Relaxed structures from a DFT study of NO adsorbed on bare α-Al2O3(0001)

They can include metastable forms and reference structures, such as a clean host or a free molecule. Learned potentials proposed many of the starting structures, and made any amorphous part.

A slab (Al56NO85, net moment 1 μB), relaxed in r2SCAN+rVV10 with the first 35 atoms held:
142
Lattice="12.5758 0 0 -6.2879 10.891 0 0 0 24" pbc="T T F"
Al 0.001 0 5
Al 8.085 1.556 5
Al 3.594 3.112 5
Al -0.897 4.668 5
Al 7.187 6.224 5
Al 2.696 7.78 5
Al -1.796 9.335 5
O 11.002 0.59 5.137
O 1.299 1.069 5.137
O 3.871 1.453 5.137
O 6.511 2.146 5.137
O 9.383 2.625 5.137
O -0.621 3.009 5.137
O 2.019 3.702 5.137
O 4.892 4.181 5.137
O 7.464 4.565 5.137
O -2.472 5.258 5.137
O 0.401 5.737 5.137
O 2.972 6.121 5.137
O 5.612 6.814 5.137
O -4.091 7.293 5.137
O -1.519 7.677 5.137
O 1.121 8.369 5.137
O 3.994 8.848 5.137
O 6.565 9.233 5.137
O -3.37 9.925 5.137
O -0.498 10.404 5.137
O 2.074 10.789 5.137
Al 5.391 1.038 6.002
Al 0.899 2.594 6.002
Al 8.984 4.149 6.002
Al 4.492 5.705 6.002
Al 0.001 7.261 6.002
Al -4.49 8.817 6.002
Al 3.594 10.373 6.002
Al 2.696 0.518 6.284
Al 10.78 2.075 6.283
Al 6.289 3.631 6.283
Al 1.797 5.187 6.283
Al -2.694 6.744 6.284
Al 5.392 8.299 6.283
Al 0.899 9.854 6.283
O 4.28 0.065 7.279
O 6.793 0.562 7.281
O 9.593 0.935 7.282
O -0.215 1.617 7.282
O 2.301 2.117 7.281
O 5.103 2.491 7.282
O 7.87 3.174 7.281
O 10.386 3.672 7.282
O 0.611 4.045 7.282
O 3.379 4.73 7.282
O 5.894 5.229 7.281
O 8.697 5.598 7.278
O -1.112 6.285 7.282
O 1.403 6.784 7.282
O 4.203 7.157 7.282
O 6.971 7.841 7.279
O -3.088 8.339 7.28
O -0.287 8.713 7.282
O 2.479 9.397 7.282
O 4.992 9.897 7.278
O -4.778 10.27 7.279
Al 8.085 1.557 8.177
Al 3.594 3.111 8.177
Al -0.897 4.668 8.177
Al 7.192 6.226 8.17
Al 2.694 7.78 8.177
Al -1.799 9.338 8.175
Al -6.287 10.887 8.173
Al 5.391 1.037 8.582
Al 0.899 2.591 8.581
Al 8.985 4.149 8.582
Al 4.493 5.705 8.579
Al -0.002 7.262 8.583
Al -4.489 8.818 8.6
Al 3.593 10.375 8.58
O 8.375 0.104 9.479
O 11.171 0.475 9.482
O 1.115 0.975 9.477
O 3.884 1.66 9.48
O 6.684 2.033 9.479
O 9.2 2.532 9.479
O -0.608 3.215 9.479
O 2.192 3.587 9.478
O 4.708 4.091 9.48
O 7.476 4.769 9.477
O -2.3 5.144 9.481
O 0.216 5.645 9.479
O 2.988 6.327 9.482
O 5.785 6.701 9.477
O 8.3 7.187 9.465
O -1.508 7.883 9.48
O 1.294 8.255 9.479
O 3.809 8.758 9.479
O 6.565 9.445 9.462
O -3.185 9.818 9.464
O -0.68 10.314 9.48
Al 2.695 0.507 10.473
Al 10.783 2.072 10.476
Al 6.291 3.631 10.476
Al 1.796 5.186 10.476
Al -2.701 6.752 10.479
Al 5.396 8.305 10.46
Al 0.897 9.854 10.476
Al 7.196 6.225 10.745
Al 8.087 1.557 10.758
Al 3.593 3.107 10.758
Al -0.9 4.67 10.758
Al 2.698 7.78 10.76
Al -1.806 9.334 10.756
Al -6.276 10.881 10.754
O 6.967 0.448 11.623
O 9.607 1.141 11.623
O -0.396 1.517 11.621
O 2.474 1.999 11.622
O 5.115 2.698 11.622
O 7.687 3.081 11.623
O -2.015 3.558 11.624
O 0.621 4.252 11.622
O 3.193 4.634 11.621
O 6.073 5.122 11.62
O 8.706 5.811 11.628
O -1.3 6.194 11.624
O 1.577 6.672 11.623
O 4.225 7.367 11.621
O 6.806 7.763 11.592
O -2.927 8.233 11.621
O -0.28 8.921 11.621
O 2.298 9.304 11.622
O 5.177 9.778 11.631
O -4.759 10.461 11.61
O -2.196 10.858 11.627
Al 5.391 1.037 11.746
Al 0.899 2.591 11.745
Al 4.493 5.703 11.726
Al 0 7.263 11.749
Al 3.599 10.373 11.738
Al 8.986 4.151 11.75
Al -4.48 8.823 11.96
N 7.448 8.474 13.91
O 6.629 8.973 14.534

A slab (Al56NO85, net moment 1 μB), relaxed in r2SCAN+rVV10 with the first 35 atoms held:
142
Lattice="12.5758 0 0 -6.2879 10.891 0 0 0 24" pbc="T T F"
Al 0.001 0 5
Al 8.085 1.556 5
Al 3.594 3.112 5
Al -0.897 4.668 5
Al 7.187 6.224 5
Al 2.696 7.78 5
Al -1.796 9.335 5
O 11.002 0.59 5.137
O 1.299 1.069 5.137
O 3.871 1.453 5.137
O 6.511 2.146 5.137
O 9.383 2.625 5.137
O -0.621 3.009 5.137
O 2.019 3.702 5.137
O 4.892 4.181 5.137
O 7.464 4.565 5.137
O -2.472 5.258 5.137
O 0.401 5.737 5.137
O 2.972 6.121 5.137
O 5.612 6.814 5.137
O -4.091 7.293 5.137
O -1.519 7.677 5.137
O 1.121 8.369 5.137
O 3.994 8.848 5.137
O 6.565 9.233 5.137
O -3.37 9.925 5.137
O -0.498 10.404 5.137
O 2.074 10.789 5.137
Al 5.391 1.038 6.002
Al 0.899 2.594 6.002
Al 8.984 4.149 6.002
Al 4.492 5.705 6.002
Al 0.001 7.261 6.002
Al -4.49 8.817 6.002
Al 3.594 10.373 6.002
Al 2.696 0.52 6.284
Al 10.781 2.075 6.284
Al 6.289 3.631 6.284
Al 1.797 5.186 6.284
Al -2.694 6.742 6.284
Al 5.391 8.298 6.284
Al 0.899 9.854 6.284
O 4.277 0.061 7.283
O 6.792 0.561 7.282
O 9.593 0.934 7.282
O -0.216 1.618 7.28
O 2.301 2.116 7.28
O 5.102 2.49 7.282
O 7.869 3.174 7.282
O 10.382 3.674 7.279
O 0.612 4.046 7.28
O 3.381 4.732 7.279
O 5.895 5.23 7.281
O 8.695 5.602 7.282
O -1.113 6.285 7.282
O 1.403 6.785 7.282
O 4.205 7.159 7.283
O 6.972 7.841 7.282
O -3.088 8.34 7.283
O -0.287 8.713 7.282
O 2.481 9.397 7.282
O 4.997 9.896 7.282
O -4.777 10.266 7.279
Al 0.006 0.003 8.17
Al 8.084 1.557 8.177
Al 3.591 3.115 8.175
Al -0.898 4.664 8.175
Al 7.187 6.224 8.177
Al 2.695 7.779 8.178
Al -1.795 9.335 8.178
Al 5.388 1.039 8.582
Al 0.901 2.594 8.6
Al 8.983 4.152 8.581
Al 4.493 5.705 8.582
Al 0.001 7.258 8.583
Al -4.489 8.816 8.582
Al 3.595 10.373 8.579
O 8.377 0.103 9.482
O 11.175 0.478 9.478
O 1.114 0.963 9.465
O 3.882 1.659 9.479
O 6.684 2.031 9.48
O 9.198 2.534 9.479
O -0.62 3.221 9.465
O 2.204 3.595 9.464
O 4.71 4.091 9.48
O 7.476 4.772 9.479
O -2.302 5.143 9.481
O 0.217 5.642 9.479
O 2.986 6.327 9.481
O 5.785 6.7 9.48
O 8.301 7.2 9.481
O -1.506 7.883 9.48
O 1.294 8.255 9.479
O 3.81 8.759 9.483
O 6.579 9.436 9.481
O -3.2 9.811 9.484
O -0.683 10.313 9.481
Al 2.689 0.53 10.478
Al 10.784 2.082 10.464
Al 6.287 3.631 10.477
Al 1.795 5.175 10.477
Al -2.691 6.739 10.477
Al 5.392 8.299 10.478
Al 0.898 9.853 10.477
Al 0.009 0.003 10.745
Al 8.088 1.557 10.759
Al 3.584 3.112 10.754
Al -0.887 4.658 10.757
Al 7.189 6.224 10.759
Al 2.694 7.775 10.759
Al -1.798 9.338 10.759
O 6.967 0.448 11.623
O 9.613 1.143 11.62
O -0.38 1.538 11.596
O 2.463 2.01 11.614
O 5.11 2.698 11.621
O 7.687 3.081 11.623
O -2.012 3.556 11.627
O 0.629 4.239 11.617
O 3.193 4.634 11.628
O 6.069 5.116 11.624
O 8.708 5.808 11.624
O -1.295 6.185 11.622
O 1.575 6.666 11.624
O 4.216 7.366 11.624
O 6.788 7.749 11.624
O -2.913 8.226 11.624
O -0.277 8.919 11.623
O 2.294 9.301 11.622
O 5.175 9.791 11.623
O -4.77 10.481 11.634
O -2.199 10.862 11.625
Al 5.39 1.039 11.745
Al 8.988 4.149 11.747
Al 4.492 5.705 11.746
Al 0.001 7.259 11.749
Al -4.489 8.819 11.74
Al 3.594 10.371 11.725
Al 0.908 2.601 11.958
N 0.428 2.116 13.927
O 0.734 1.234 14.589

A slab (Al56NO85, net moment 1 μB), relaxed in r2SCAN+rVV10 with the first 35 atoms held:
142
Lattice="12.5758 0 0 -6.2879 10.891 0 0 0 24" pbc="T T F"
Al 0.001 0 5
Al 8.085 1.556 5
Al 3.594 3.112 5
Al -0.897 4.668 5
Al 7.187 6.224 5
Al 2.696 7.78 5
Al -1.796 9.335 5
O 11.002 0.59 5.137
O 1.299 1.069 5.137
O 3.871 1.453 5.137
O 6.511 2.146 5.137
O 9.383 2.625 5.137
O -0.621 3.009 5.137
O 2.019 3.702 5.137
O 4.892 4.181 5.137
O 7.464 4.565 5.137
O -2.472 5.258 5.137
O 0.401 5.737 5.137
O 2.972 6.121 5.137
O 5.612 6.814 5.137
O -4.091 7.293 5.137
O -1.519 7.677 5.137
O 1.121 8.369 5.137
O 3.994 8.848 5.137
O 6.565 9.233 5.137
O -3.37 9.925 5.137
O -0.498 10.404 5.137
O 2.074 10.789 5.137
Al 5.391 1.038 6.002
Al 0.899 2.594 6.002
Al 8.984 4.149 6.002
Al 4.492 5.705 6.002
Al 0.001 7.261 6.002
Al -4.49 8.817 6.002
Al 3.594 10.373 6.002
Al 2.697 0.519 6.284
Al 10.78 2.075 6.283
Al 6.288 3.63 6.284
Al 1.798 5.186 6.284
Al -2.694 6.743 6.284
Al 5.391 8.298 6.284
Al 0.898 9.855 6.283
O 4.276 0.063 7.28
O 6.793 0.56 7.279
O 9.594 0.934 7.282
O -0.216 1.618 7.283
O 2.297 2.118 7.278
O 5.104 2.491 7.28
O 7.872 3.177 7.279
O 10.386 3.673 7.282
O 0.61 4.046 7.282
O 3.379 4.729 7.283
O 5.894 5.229 7.282
O 8.696 5.603 7.282
O -1.113 6.285 7.282
O 1.403 6.783 7.282
O 4.205 7.158 7.283
O 6.972 7.842 7.282
O -3.088 8.34 7.282
O -0.286 8.709 7.278
O 2.481 9.396 7.283
O 4.995 9.896 7.283
O -4.779 10.269 7.282
Al 0.002 0.001 8.177
Al 8.081 1.559 8.17
Al 3.593 3.108 8.175
Al -0.898 4.668 8.177
Al 7.187 6.224 8.177
Al 2.696 7.778 8.177
Al -1.792 9.338 8.174
Al 5.389 1.039 8.6
Al 0.899 2.595 8.582
Al 8.983 4.151 8.582
Al 4.493 5.703 8.583
Al 0 7.26 8.58
Al -4.488 8.818 8.582
Al 3.594 10.374 8.579
O 8.373 0.103 9.478
O 11.172 0.476 9.482
O 1.114 0.978 9.48
O 3.871 1.668 9.464
O 6.695 2.039 9.466
O 9.201 2.535 9.478
O -0.609 3.216 9.48
O 2.189 3.59 9.48
O 4.708 4.088 9.481
O 7.476 4.771 9.482
O -2.3 5.145 9.48
O 0.216 5.645 9.48
O 2.985 6.329 9.48
O 5.785 6.7 9.48
O 8.301 7.201 9.48
O -1.503 7.881 9.483
O 1.292 8.254 9.48
O 3.808 8.759 9.483
O 6.579 9.44 9.479
O -3.197 9.813 9.478
O -0.681 10.298 9.463
Al 2.707 0.524 10.474
Al 10.779 2.077 10.477
Al 6.284 3.62 10.48
Al 1.799 5.184 10.477
Al -2.693 6.746 10.477
Al 5.393 8.298 10.477
Al 0.891 9.856 10.461
Al 8.081 1.564 10.746
Al 0.006 0.002 10.759
Al 3.6 3.104 10.756
Al -0.898 4.669 10.759
Al 7.186 6.221 10.759
Al 2.694 7.782 10.76
Al -1.792 9.35 10.755
O 6.944 0.457 11.592
O 9.596 1.143 11.621
O -0.401 1.525 11.623
O 2.476 2.004 11.628
O 5.114 2.684 11.621
O 7.683 3.078 11.629
O -2.019 3.56 11.624
O 0.621 4.254 11.624
O 3.195 4.633 11.622
O 6.067 5.112 11.625
O 8.707 5.811 11.625
O -1.299 6.193 11.624
O 1.575 6.673 11.623
O 4.215 7.365 11.624
O 6.788 7.747 11.622
O -2.91 8.234 11.622
O -0.276 8.929 11.632
O 2.289 9.31 11.622
O 5.172 9.783 11.622
O -4.762 10.478 11.623
O -2.187 10.874 11.61
Al 0.899 2.594 11.747
Al 4.492 5.704 11.749
Al -0.002 7.265 11.737
Al -4.488 8.818 11.746
Al 3.596 10.374 11.725
Al 8.982 4.151 11.75
Al 5.381 1.043 11.96
N 6 0.664 13.91
O -0.314 10.602 14.543

A slab (Al56NO85, net moment 1 μB), relaxed in r2SCAN+rVV10 with the first 35 atoms held:
142
Lattice="12.5758 0 0 -6.2879 10.891 0 0 0 24" pbc="T T F"
Al 0.001 0 5
Al 8.085 1.556 5
Al 3.594 3.112 5
Al -0.897 4.668 5
Al 7.187 6.224 5
Al 2.696 7.78 5
Al -1.796 9.335 5
O 11.002 0.59 5.137
O 1.299 1.069 5.137
O 3.871 1.453 5.137
O 6.511 2.146 5.137
O 9.383 2.625 5.137
O -0.621 3.009 5.137
O 2.019 3.702 5.137
O 4.892 4.181 5.137
O 7.464 4.565 5.137
O -2.472 5.258 5.137
O 0.401 5.737 5.137
O 2.972 6.121 5.137
O 5.612 6.814 5.137
O -4.091 7.293 5.137
O -1.519 7.677 5.137
O 1.121 8.369 5.137
O 3.994 8.848 5.137
O 6.565 9.233 5.137
O -3.37 9.925 5.137
O -0.498 10.404 5.137
O 2.074 10.789 5.137
Al 5.391 1.038 6.002
Al 0.899 2.594 6.002
Al 8.984 4.149 6.002
Al 4.492 5.705 6.002
Al 0.001 7.261 6.002
Al -4.49 8.817 6.002
Al 3.594 10.373 6.002
Al 2.695 0.52 6.284
Al 10.781 2.075 6.284
Al 6.289 3.631 6.284
Al 1.797 5.186 6.284
Al -2.694 6.742 6.284
Al 5.391 8.299 6.284
Al 0.899 9.854 6.284
O 4.277 0.062 7.282
O 6.792 0.561 7.282
O 9.593 0.934 7.282
O -0.215 1.618 7.28
O 2.301 2.116 7.28
O 5.102 2.49 7.282
O 7.869 3.174 7.283
O 10.382 3.674 7.279
O 0.612 4.046 7.28
O 3.381 4.732 7.279
O 5.895 5.229 7.282
O 8.695 5.602 7.282
O -1.113 6.285 7.282
O 1.403 6.785 7.282
O 4.205 7.158 7.283
O 6.972 7.841 7.282
O -3.088 8.34 7.282
O -0.287 8.713 7.282
O 2.481 9.397 7.282
O 4.996 9.896 7.282
O -4.777 10.266 7.279
Al 0.005 0.002 8.174
Al 8.085 1.556 8.177
Al 3.591 3.114 8.175
Al -0.897 4.664 8.174
Al 7.187 6.224 8.177
Al 2.696 7.78 8.177
Al -1.796 9.335 8.177
Al 5.389 1.039 8.582
Al 0.899 2.594 8.596
Al 8.984 4.15 8.581
Al 4.493 5.705 8.581
Al 0.001 7.259 8.581
Al -4.49 8.817 8.582
Al 3.596 10.374 8.581
O 8.376 0.104 9.48
O 11.175 0.477 9.479
O 1.115 0.966 9.467
O 3.882 1.66 9.479
O 6.683 2.032 9.48
O 9.2 2.535 9.482
O -0.619 3.221 9.466
O 2.202 3.593 9.466
O 4.709 4.091 9.482
O 7.477 4.771 9.48
O -2.303 5.143 9.482
O 0.216 5.644 9.477
O 2.986 6.326 9.482
O 5.785 6.7 9.48
O 8.301 7.2 9.479
O -1.506 7.883 9.48
O 1.293 8.254 9.48
O 3.809 8.757 9.48
O 6.579 9.437 9.48
O -3.199 9.811 9.481
O -0.683 10.313 9.48
Al 2.689 0.526 10.476
Al 10.79 2.078 10.474
Al 6.287 3.631 10.477
Al 1.795 5.176 10.474
Al -2.692 6.741 10.477
Al 5.392 8.301 10.477
Al 0.899 9.854 10.477
Al 0.005 0.008 10.754
Al 8.088 1.557 10.759
Al 3.585 3.111 10.755
Al -0.89 4.66 10.753
Al 7.188 6.224 10.759
Al 2.695 7.777 10.759
Al -1.798 9.338 10.759
O 6.967 0.448 11.623
O 9.61 1.143 11.624
O -0.389 1.533 11.613
O 2.463 2.008 11.618
O 5.109 2.698 11.622
O 7.685 3.08 11.623
O -2.01 3.559 11.633
O 0.627 4.24 11.61
O 3.191 4.633 11.631
O 6.068 5.115 11.623
O 8.708 5.809 11.624
O -1.295 6.186 11.622
O 1.576 6.667 11.624
O 4.216 7.365 11.623
O 6.787 7.748 11.624
O -2.915 8.227 11.624
O -0.277 8.921 11.622
O 2.296 9.303 11.622
O 5.173 9.787 11.621
O -4.768 10.48 11.628
O -2.199 10.862 11.623
Al 5.39 1.039 11.744
Al 8.987 4.149 11.736
Al 4.492 5.704 11.738
Al 0.001 7.26 11.742
Al -4.49 8.819 11.746
Al 3.595 10.373 11.74
Al 0.9 2.593 11.912
O 0.792 2.607 14.038
N 0.447 3.503 14.677

A slab (Al56NO85, net moment 1 μB), relaxed in r2SCAN+rVV10 with the first 35 atoms held:
142
Lattice="12.5758 0 0 -6.2879 10.891 0 0 0 24" pbc="T T F"
Al 0 0 5
Al 8.09 1.56 5
Al 3.59 3.11 5
Al -0.9 4.67 5
Al 7.19 6.22 5
Al 2.7 7.78 5
Al -1.8 9.34 5
O 11 0.59 5.14
O 1.3 1.07 5.14
O 3.87 1.45 5.14
O 6.51 2.15 5.14
O 9.38 2.62 5.14
O -0.62 3.01 5.14
O 2.02 3.7 5.14
O 4.89 4.18 5.14
O 7.46 4.57 5.14
O -2.47 5.26 5.14
O 0.4 5.74 5.14
O 2.97 6.12 5.14
O 5.61 6.81 5.14
O -4.09 7.29 5.14
O -1.52 7.68 5.14
O 1.12 8.37 5.14
O 3.99 8.85 5.14
O 6.56 9.23 5.14
O -3.37 9.93 5.14
O -0.5 10.4 5.14
O 2.07 10.79 5.14
Al 5.39 1.04 6
Al 0.9 2.59 6
Al 8.98 4.15 6
Al 4.49 5.7 6
Al 0 7.26 6
Al -4.49 8.82 6
Al 3.59 10.37 6
Al 2.695 0.519 6.291
Al 10.78 2.074 6.288
Al 6.286 3.631 6.289
Al 1.796 5.186 6.288
Al -2.695 6.745 6.288
Al 5.39 8.296 6.289
Al 0.897 9.854 6.287
O 4.278 0.065 7.281
O 6.79 0.562 7.283
O 9.591 0.934 7.283
O -0.215 1.617 7.283
O 2.3 2.117 7.284
O 5.101 2.491 7.284
O 7.869 3.174 7.282
O 10.384 3.671 7.282
O 0.611 4.045 7.284
O 3.377 4.729 7.284
O 5.893 5.227 7.285
O 8.695 5.597 7.279
O -1.114 6.284 7.284
O 1.401 6.784 7.285
O 4.202 7.156 7.283
O 6.971 7.842 7.281
O -3.089 8.341 7.28
O -0.288 8.713 7.285
O 2.477 9.397 7.284
O 4.99 9.896 7.28
O -4.779 10.27 7.281
Al 8.083 1.555 8.178
Al 3.593 3.112 8.18
Al -0.898 4.666 8.178
Al 7.189 6.226 8.175
Al 2.695 7.779 8.179
Al -1.8 9.338 8.172
Al 6.286 10.886 8.177
Al 5.389 1.039 8.583
Al 0.898 2.591 8.584
Al 8.981 4.147 8.581
Al 4.493 5.706 8.582
Al 0 7.262 8.579
Al -4.493 8.817 8.6
Al 3.593 10.373 8.582
O 8.372 0.104 9.481
O 11.17 0.477 9.481
O 1.114 0.975 9.481
O 3.882 1.659 9.484
O 6.682 2.033 9.48
O 9.197 2.533 9.48
O -0.61 3.216 9.48
O 2.19 3.587 9.481
O 4.706 4.089 9.482
O 7.478 4.769 9.484
O -2.303 5.142 9.481
O 0.213 5.647 9.484
O 2.985 6.327 9.48
O 5.785 6.701 9.478
O 8.301 7.186 9.463
O -1.509 7.882 9.479
O 1.29 8.254 9.484
O 3.807 8.757 9.481
O 6.565 9.447 9.466
O -3.187 9.818 9.467
O -0.681 10.314 9.48
Al 2.69 0.508 10.481
Al 10.78 2.072 10.478
Al 6.289 3.634 10.478
Al 1.798 5.186 10.478
Al -2.703 6.744 10.462
Al 5.4 8.303 10.475
Al 0.897 9.855 10.478
Al -1.802 9.342 10.747
Al 8.083 1.557 10.76
Al 3.592 3.108 10.761
Al -0.9 4.67 10.761
Al 7.189 6.238 10.756
Al 2.7 7.781 10.76
Al -6.282 10.883 10.757
O 6.963 0.448 11.625
O 9.603 1.142 11.625
O -0.399 1.52 11.622
O 2.472 2 11.626
O 5.113 2.698 11.626
O 7.683 3.081 11.625
O -2.02 3.56 11.624
O 0.62 4.252 11.624
O 3.194 4.635 11.624
O 6.071 5.122 11.623
O 8.706 5.817 11.633
O -1.306 6.198 11.623
O 1.578 6.671 11.623
O 4.219 7.366 11.624
O 6.795 7.761 11.612
O -2.939 8.235 11.593
O -0.286 8.921 11.622
O 2.293 9.304 11.624
O 5.169 9.783 11.629
O -4.768 10.463 11.623
O -2.199 10.856 11.631
Al 8.98 4.153 11.738
Al 4.493 5.705 11.747
Al 0.001 7.262 11.725
Al 3.593 10.373 11.748
Al 5.387 1.038 11.752
Al 0.897 2.592 11.751
Al -4.502 8.823 11.961
N -3.875 8.429 13.907
O -3.899 7.467 14.526
